Relaxed surfaces of HgIn2Se4 (I-4)

Miller indices refer to the conventional cell with roughly a = 5.8 Å, c = 11.8 Å. A slab's termination, or an adsorbate's site, needn't be the most stable one. Unless it was free, the lattice is the bulk crystal's, which may come from another functional.

A (101) slab (3 Hg, 6 In and 12 Se atoms), relaxed in r2SCAN+rVV10 with the first 9 atoms held:
21
Lattice="5.8764 0 0 -2.9382 6.4907 0 0 0 29.5691" pbc="T T F"
Hg 2.938 3.831 11.919
Se 1.303 1.778 12.41
In 0 6.411 13.229
Se -1.572 4.525 14.106
In 0 2.501 14.539
Se 4.574 0.355 15.213
Se 1.572 3.345 16.429
Hg 2.938 1.171 17.159
Se -1.635 5.608 17.65
Se 1.608 4.586 7.351
Se 1.25 0.502 8.524
In 2.563 2.622 8.568
In -0.042 5.181 9.211
Se -1.227 2.96 10.066
Se 1.534 5.974 11.218
In -0.022 3.695 18.405
Se 4.272 1.872 19.394
In -2.885 6.388 19.783
Se 1.634 4.16 20.447
Hg -0.08 5.598 21.497
Se 1.014 0.555 22.085

A (103) slab (4 Hg, 8 In and 16 Se atoms), relaxed in r2SCAN+rVV10 with the first 12 atoms held:
28
Lattice="5.8764 0 0 -2.9382 10.5448 0 0 0 26.5576" pbc="T T F"
In 2.938 3.897 10.877
Se 1.367 5.869 11.507
In 2.938 7.941 11.684
Se 1.303 9.961 11.895
Hg 0 1.441 12.49
Se 4.51 3.691 12.937
Se -1.303 7.333 13.621
In 0 9.53 14.103
Se 1.367 0.957 14.732
In 2.938 3.029 14.909
Se 1.303 5.048 15.121
Hg 2.938 7.074 15.715
Se 1.329 6.811 6.841
Se 4.6 0.416 7.287
In 2.545 8.675 7.948
Se 4.31 4.286 8.681
In -0.273 2.083 8.835
Hg 0.339 6.252 9.119
Se -1.44 8.516 9.652
Se 1.711 1.628 10.373
Se 1.626 9.398 16.134
Se 4.453 2.446 16.905
In -0.009 4.569 17.378
In -0.237 8.824 17.803
Se -1.563 6.64 17.95
Hg 2.148 2.154 18.892
Se 1.622 4.541 19.309
Se -1.279 10.329 19.452

A (110) slab (4 Hg, 8 In and 16 Se atoms), relaxed in r2SCAN+rVV10 with the first 14 atoms held:
28
Lattice="7.1248 0 0 -2.278 6.7508 0 0 0 29.1185" pbc="T T F"
Se -0.069 2.662 11.325
Hg 0 0 11.515
In 2.423 3.375 11.515
Se 2.302 5.965 11.705
Se 3.619 2.283 13.548
In -1.139 3.375 13.593
Se -0.86 5.967 13.638
Se 2.355 6.038 15.48
In 0 0 15.671
Hg 2.423 3.375 15.671
Se -0.121 2.589 15.861
In 3.562 0 17.748
Se -1.082 5.658 17.703
Se 3.841 2.592 17.793
Se -0.015 2.449 6.469
Se 2.276 5.912 7.219
In 6.815 0.287 7.671
Hg 1.978 3.108 7.791
Se -1.157 5.658 9.265
Se 3.844 2.584 9.412
In 1.23 6.712 9.471
Se -0.045 2.492 19.486
In 2.377 3.32 19.88
Se 2.326 5.926 19.968
Hg -2.23 6.653 20.141
In 5.67 3.617 21.369
Se 3.566 2.365 21.923
Se -0.743 5.887 22.081

A (100) slab (4 Hg, 8 In and 16 Se atoms), relaxed in r2SCAN+rVV10:
28
Lattice="5.8764 0 0 0 11.5752 0 0 0 26.4254" pbc="T T F"
Se 4.059 1.087 7.041
Se 1.402 4.379 7.129
In 2.938 2.84 8.469
Hg 5.679 0.801 8.882
In 0.355 5.35 9.163
Se 1.548 7.411 10.095
Se 4.393 10.019 10.101
Se 4.378 4.115 10.344
Se 1.515 1.714 10.476
In 2.964 11.472 11.659
Hg 2.929 5.854 11.829
In 5.844 8.693 11.756
Se 4.475 1.583 13.003
Se 1.285 4.175 13.116
Se 1.653 9.963 13.309
Se 4.339 7.37 13.423
Hg 0.01 0.066 14.597
In 2.97 2.906 14.67
In 5.85 5.685 14.767
Se 1.423 7.501 15.949
Se 4.436 9.903 16.081
Se 1.39 1.623 16.331
Se 4.422 4.231 16.324
In 2.584 11.138 17.262
Hg 3.136 6.588 17.543
In 0 8.628 17.956
Se 1.536 10.166 19.297
Se 4.756 6.874 19.384

A (101) slab (3 Hg, 6 In and 12 Se atoms), relaxed in r2SCAN+rVV10 with the first 7 atoms held:
21
Lattice="5.8764 0 0 -2.9382 6.4907 0 0 0 28.8428" pbc="T T F"
Se 1.572 6.005 12.41
Hg 2.938 3.831 13.14
Se 1.303 1.778 13.63
In 0 6.411 14.45
Se -1.572 4.525 15.326
In 0 2.501 15.76
Se 4.574 0.355 16.433
Se 4.099 1.905 6.966
Hg -0.206 0.657 8.417
Se 1.404 4.593 8.375
In 2.958 2.669 9.089
Se 1.502 0.766 10.28
In 0.026 5.109 10.453
Se -1.327 3.033 11.191
Se 1.501 3.357 17.736
Hg 2.977 1.279 18.296
Se -1.508 5.566 18.827
In -0.017 3.635 19.837
In 2.572 6.057 20.518
Se 4.244 1.782 20.679
Se 1.445 4.262 21.846

A (102) slab (5 Hg, 10 In and 20 Se atoms), relaxed in r2SCAN+rVV10 with the first 7 atoms held:
35
Lattice="5.8764 0 0 0 16.4958 0 0 0 23.006" pbc="T T F"
Se 4.241 6.02 11.293
Se 4.574 14.122 11.437
In 0 3.998 11.481
Hg 0 8.122 11.481
Se 4.51 10.416 11.479
In 0 16.37 11.481
Se 4.305 1.931 11.712
Se 4.581 6.064 6.635
Se 4.005 14.276 7.017
Se 4.458 1.787 7.126
Se 4.472 10.202 7.265
In 5.479 3.958 7.724
In 5.61 7.993 7.824
Hg 5.705 12.818 8.033
Se 1.26 16.366 9.226
Hg 3.043 1.907 9.272
In 2.978 14.434 9.339
Se 1.534 4.239 9.393
Se 1.744 7.859 9.399
In 2.968 10.171 9.363
Se 1.494 12.252 9.816
Se 1.445 12.146 13.27
Se 1.656 0.168 13.529
Hg 2.897 14.33 13.512
Se 1.513 3.788 13.569
In 2.905 5.989 13.611
In 2.991 9.958 13.568
Se 1.288 8.062 13.795
In 5.531 12.113 15.032
In 5.642 0.003 15.224
Hg 5.19 3.924 15.434
Se 4.508 6.325 15.533
Se 4.301 10.096 15.776
Se 4.422 14.292 15.828
Se 4.537 1.747 16.532

A (215) slab (6 Hg, 12 In and 24 Se atoms), relaxed in r2SCAN+rVV10 with the first 16 atoms held:
42
Lattice="10.9465 0 0 -3.06 10.5101 0 0 0 24.1277" pbc="T T F"
Se 1.354 6.248 10.009
Se 4.043 2.924 10.644
In 1.577 3.745 10.672
Se 3.254 10.008 10.658
In 3.896 0.362 11.106
Se 5.544 6.31 11.377
Hg 3.155 7.49 11.541
Se 7.569 3.227 11.746
In 7.792 0.724 12.409
Se -1.478 6.987 12.395
Se 7.198 10.413 12.381
In 7.051 7.852 12.844
Se 0.813 3.29 13.114
Hg 9.369 4.469 13.278
Se 2.837 0.207 13.483
Se 2.466 7.393 14.119
Se 0.762 7.502 6.368
Se 4.797 5.422 7.229
Se 7.426 2.104 7.451
In 2.552 6.392 7.626
Se 6.039 9.267 8.001
Se 8.486 5.798 8.312
Hg 5.354 2.912 8.484
In -0.598 7.552 8.589
Se 0.146 2.54 8.918
In 6.199 6.948 8.923
Se -0.748 10.022 9.227
In 8.671 3.322 9.325
Hg 7.481 10.394 9.746
In -0.021 8.176 14.25
Hg 4.659 1.693 14.633
In 2.004 4.897 14.845
Se 6.978 0.384 14.856
In 6.711 5.09 15.14
Se 6.05 7.652 15.176
Se 4.315 3.954 15.702
Se 9.353 4.376 16.025
In 8.806 1.825 16.064
Se -0.814 7.776 16.601
Hg 8.115 9.239 16.626
Se 0.721 4.364 16.98
Se 10.033 0.6 17.828

A (121) slab (8 Hg, 16 In and 32 Se atoms), relaxed in r2SCAN+rVV10 with the first 22 atoms held:
56
Lattice="10.9465 0 0 -0.1892 14.2483 0 0 0 24.5911" pbc="T T F"
In 5.473 1.212 10.373
In 5.379 8.336 10.373
Se 9.964 6.991 10.54
Se 9.869 14.115 10.54
Hg 9.369 2.403 11.014
Hg 9.275 9.527 11.014
Se 3.055 1.458 11.316
Se 2.96 8.582 11.316
Se 6.979 2.302 12.201
Se 6.885 9.426 12.201
In 6.215 4.784 12.296
In 6.12 11.908 12.296
Se 0.223 3.622 12.563
Se 0.129 10.747 12.563
In 10.111 5.975 12.936
In 10.016 13.099 12.936
Se 3.749 4.63 13.103
Se 3.654 11.754 13.103
Hg 3.155 0.042 13.577
Hg 3.06 7.166 13.577
Se 7.692 6.222 13.878
Se 7.598 13.346 13.878
Se 1.351 8.317 7.345
Se 1.639 1.261 7.382
In 8.27 8.12 7.696
Se 5.815 2.14 8.021
Se 5.463 9.199 7.956
In 0.46 3.238 8.37
In 0.512 10.433 8.403
Se 8.993 10.792 8.653
Se 9.057 3.775 8.766
Hg 4.41 4.012 8.762
Hg 4.687 11.43 8.873
In 1.485 7.22 9.647
In 1.556 0.113 9.655
Se 2.184 4.74 9.696
Se 2.199 11.889 9.652
Se 6.275 5.933 9.989
Se 6.357 13.091 10.006
Se 0.572 14.223 14.74
Se 0.57 7.094 14.794
In 0.15 2.532 14.937
In 10.768 9.6 14.888
Se 4.967 0.592 15.484
In 6.524 7.845 15.52
In 3.365 11.1 15.55
In 3.746 4.426 15.673
Se 4.09 8.533 15.708
Hg 7.062 11.644 15.833
Se 8.869 1.944 16.073
Hg 7.434 3.876 16.29
Se 8.395 9.473 16.317
Se 1.104 10.888 16.677
Se 1.695 3.592 16.761
Se 4.927 12.906 16.813
Se 5.708 5.561 17.002

A (110) slab (8 Hg, 16 In and 32 Se atoms), relaxed in r2SCAN+rVV10:
56
Lattice="8.3105 0 0 0 11.5752 0 0 0 31.0511" pbc="T T F"
Se 0.067 9.618 7.238
Se 4.61 10.137 7.291
In 2.417 9.132 7.832
Se 2.443 6.534 8.427
Hg 7.947 0.06 8.684
Se 2.136 1.596 9.016
Se 6.448 7.442 9.056
In 4.382 0.283 9.222
Se 6.374 1.803 9.534
In 0.327 6.259 9.78
Hg 4.649 5.822 9.894
Se 3.901 10.033 11.16
In 2.004 2.775 11.26
Se 8.161 4.286 11.294
Se 0.163 9.964 11.298
In 6.181 8.848 11.352
Se 4.341 3.985 11.603
Se 2.105 7.311 13.199
Se 6.276 1.532 13.313
Hg 4.072 11.556 13.333
In 0.009 11.48 13.365
Se 1.976 1.595 13.597
In 4.122 5.718 13.561
Hg 8.233 5.789 13.596
Se 6.122 7.386 13.556
In 2.079 8.604 15.479
Se 4.331 9.923 15.456
Se 8.13 9.909 15.451
In 6.231 2.816 15.572
Se 0.181 4.121 15.601
Se 3.98 4.136 15.595
Hg 0.077 0.002 17.455
Se 2.188 1.599 17.495
Se 6.335 7.383 17.455
In 4.189 11.506 17.49
In 8.302 5.692 17.686
Hg 4.239 5.768 17.718
Se 2.034 7.32 17.739
Se 6.205 1.523 17.853
Se 3.97 9.773 19.448
In 2.13 3.061 19.699
Se 8.148 4.176 19.753
In 6.307 8.562 19.791
Se 0.15 10.074 19.757
Se 4.41 4.246 19.891
Hg 3.662 0.034 21.157
In 7.983 0.471 21.271
Se 1.936 7.59 21.517
In 3.929 6.071 21.829
Se 1.862 1.654 21.995
Se 6.175 7.384 22.035
Hg 0.363 5.847 22.367
Se 5.868 0.746 22.624
In 5.894 3.344 23.219
Se 8.243 3.831 23.814
Se 3.7 4.349 23.76

A (111) slab (12 Hg, 24 In and 48 Se atoms), relaxed in r2SCAN+rVV10 with the first 32 atoms held:
84
Lattice="12.9814 0 0 5.3202 15.7464 0 0 0 26.0726" pbc="T T F"
Se 4.713 6.979 10.996
Se 7.373 14.852 10.996
Se 3.476 3.412 11.081
Se 6.136 11.285 11.081
In 3.91 0.872 11.473
In 6.57 8.745 11.473
Se 12.287 2.475 11.728
Se 14.947 10.348 11.728
Se 13.467 6.367 12.086
Se 16.127 14.241 12.086
Hg 0 0 12.45
In 1.33 3.937 12.45
Hg 2.66 7.873 12.45
In 3.99 11.81 12.45
Se 8.544 1.299 12.951
Se 9.967 5.605 13.036
Se 11.204 9.172 12.951
Se 12.627 13.478 13.036
In 10.401 3.065 13.428
In 13.061 10.938 13.428
Se 5.797 4.668 13.683
Se 8.457 12.541 13.683
Se 4.316 0.687 14.041
Se 6.976 8.56 14.041
Hg 6.491 2.193 14.406
In 7.821 6.13 14.406
Hg 9.151 10.066 14.406
In 10.481 14.003 14.406
Se 2.053 3.492 14.907
Se 4.713 11.365 14.907
Se 3.476 7.798 14.992
Se 6.136 15.671 14.992
Se 8.469 14.348 6.964
Se 3.936 9.47 7.229
In 9.026 3.587 7.369
Se 13.422 1.865 7.602
Se 17.593 13.699 7.895
Se 1.957 5.788 7.97
In 6.544 15.348 8.409
Se 14.004 12.681 8.569
In 3.556 7.587 8.776
Hg 4.85 11.21 8.773
Hg 1.982 3.171 8.998
Se 12.603 9.027 8.954
Se 9.977 1.195 9.096
Se 11.189 4.694 9.065
In 9.494 13.782 9.105
In 12.891 6.539 9.45
In 15.632 14.416 9.454
Se 7.003 4.015 9.712
Se 8.406 8.035 9.807
Se 5.8 0.071 9.938
In 7.899 1.754 10.436
In 10.552 9.361 10.364
Hg 12.402 12.777 10.419
Hg 9.101 5.405 10.462
Se 9.906 11.899 10.731
Se 12.254 6.773 15.052
In 3.892 5.256 15.374
In 6.567 13.172 15.384
Hg 15.465 12.302 15.831
Se 15.155 14.865 15.828
Se 10.866 2.933 15.995
Se 13.45 10.688 16.037
In 14.15 8.114 16.183
Hg 13.032 4.523 16.403
In 11.907 0.652 16.628
In 12.92 15.635 16.736
Se 8.688 5.779 16.931
In 10.719 7.478 17.007
Se 9.968 10.008 17.022
Se 11.113 13.796 16.976
Se 7.183 2.328 17.065
Hg 8.987 15.155 17.717
Hg 6.536 6.895 17.785
In 7.569 10.432 17.802
In 4.496 2.474 17.868
Se 4.452 5.173 17.888
Se 7.089 12.934 17.906
Se 2.038 1.188 18.489
Se 12.964 7.576 18.627
Se 5.667 9.095 18.626
Se 13.368 5.279 18.866
Se 12.707 0.494 19.015

A (114) slab (5 Hg, 10 In and 20 Se atoms), relaxed in r2SCAN+rVV10 with the first 13 atoms held:
35
Lattice="8.3105 0 0 4.1552 10.1272 0 0 0 26.1618" pbc="T T F"
In 4.155 6.717 11.761
Hg 8.31 6.717 11.761
Se 3.965 9.305 11.919
Se 8.501 9.379 11.868
Se 2.033 2.544 12.707
Se 6.278 2.232 12.924
In 6.233 10.076 12.948
Hg 4.155 3.308 14.136
In 8.31 3.308 14.136
Se 4.345 5.969 14.242
Se 8.12 5.895 14.294
Se 10.343 9.262 15.082
Se 6.278 8.95 15.299
Se 8.339 4.553 7.614
Se 6.634 9.014 7.831
Se 10.516 8.844 8.187
In 9.613 6.515 8.638
Se 4.128 2.521 9.316
Se 8.564 2.932 9.305
In 8.424 10.109 9.294
Hg 4.768 9.263 9.426
In 6.252 3.307 10.447
Se 6.168 5.96 10.356
Se 10.453 5.412 10.852
In 10.379 6.656 15.235
In 8.294 10.034 16.517
Se 3.899 2.543 16.722
Se 8.415 2.452 16.703
Hg 4.073 9.89 16.756
In 6.165 3.57 17.244
Se 2.477 5.686 17.681
In 4.594 7.469 17.95
Se 6.509 5.752 18.449
Hg 9.154 7.38 18.485
Se 7.997 9.462 19.018
